Relaxed crystal structures

NaHS (P213), relaxed in r2SCAN:
{"group": "P2_13", "cell": {"a": 5.908}, "sites": [["Na", "4a", -0.0162, -0.0162, -0.0162], ["S", "4a", 0.5007, 0.5007, 0.5007], ["H", "4a", 0.6322, 0.6322, 0.6322]]}

LiHS (P213), relaxed in r2SCAN:
{"group": "P2_13", "cell": {"a": 5.789}, "sites": [["Li", "4a", 0.2464, 0.2464, 0.2464], ["S", "4a", 0.9821, 0.9821, 0.9821], ["H", "4a", 0.8477, 0.8477, 0.8477]]}

LiHS (P4122), relaxed in r2SCAN:
{"group": "P4_122", "cell": {"a": 3.929, "c": 12.225}, "sites": [["Li", "4c", 0.0019, 0.0019, 0.375], ["S", "4b", 0.5, 0.0262, 0], ["H", "4b", 0.5, 0.3683, 0]]}

SiOS (P212121), relaxed in r2SCAN:
{"group": "P2_12_12_1", "cell": {"a": 5.752, "b": 4.815, "c": 7.72}, "sites": [["Si", "4a", 0.0517, 0.2452, 0.1349], ["O", "4a", 1.0934, -0.0069, 0.2723], ["S", "4a", 0.8753, 0.0624, 0.9225]]}

LiHS (Pnma), relaxed in r2SCAN:
{"group": "Pnma", "cell": {"a": 8.016, "b": 4.364, "c": 5.392}, "sites": [["Li", "4c", 0.1303, 0.25, 0.027], ["H", "4c", 0.4823, 0.25, 0.9203], ["S", "4c", 0.3682, 0.25, 0.7375]]}

LiHS (I222), relaxed in r2SCAN:
{"group": "I222", "cell": {"a": 12.117, "b": 6.122, "c": 5.163}, "sites": [["Li", "2a", 0, 0, 0], ["Li", "2d", 0, 0.5, 0], ["Li", "4e", 0.2554, 0, 0], ["S", "8k", 0.1303, 0.2572, 0.2259], ["H", "8k", 0.0912, 0.1816, 0.4522]]}

LiHS (C2), relaxed in r2SCAN:
{"group": "C2", "cell": {"a": 13.559, "b": 5.399, "c": 8.07, "beta": 105.88}, "sites": [["Li", "2a", 0, 0, 0], ["Li", "2b", 0, 0.5378, 0.5], ["Li", "4c", 0.1667, 0.031, 0.341], ["Li", "4c", 0.3365, 0.9834, 0.1582], ["S", "4c", 0.9981, 0.2607, 0.7457], ["S", "4c", 0.3314, 0.243, 0.4207], ["S", "4c", 0.1661, 0.7762, 0.0769], ["H", "4c", 0.032, 0.0769, 0.6627], ["H", "4c", 0.3204, 0.4256, 0.3037], ["H", "4c", 0.1566, 0.5925, 0.184]]}
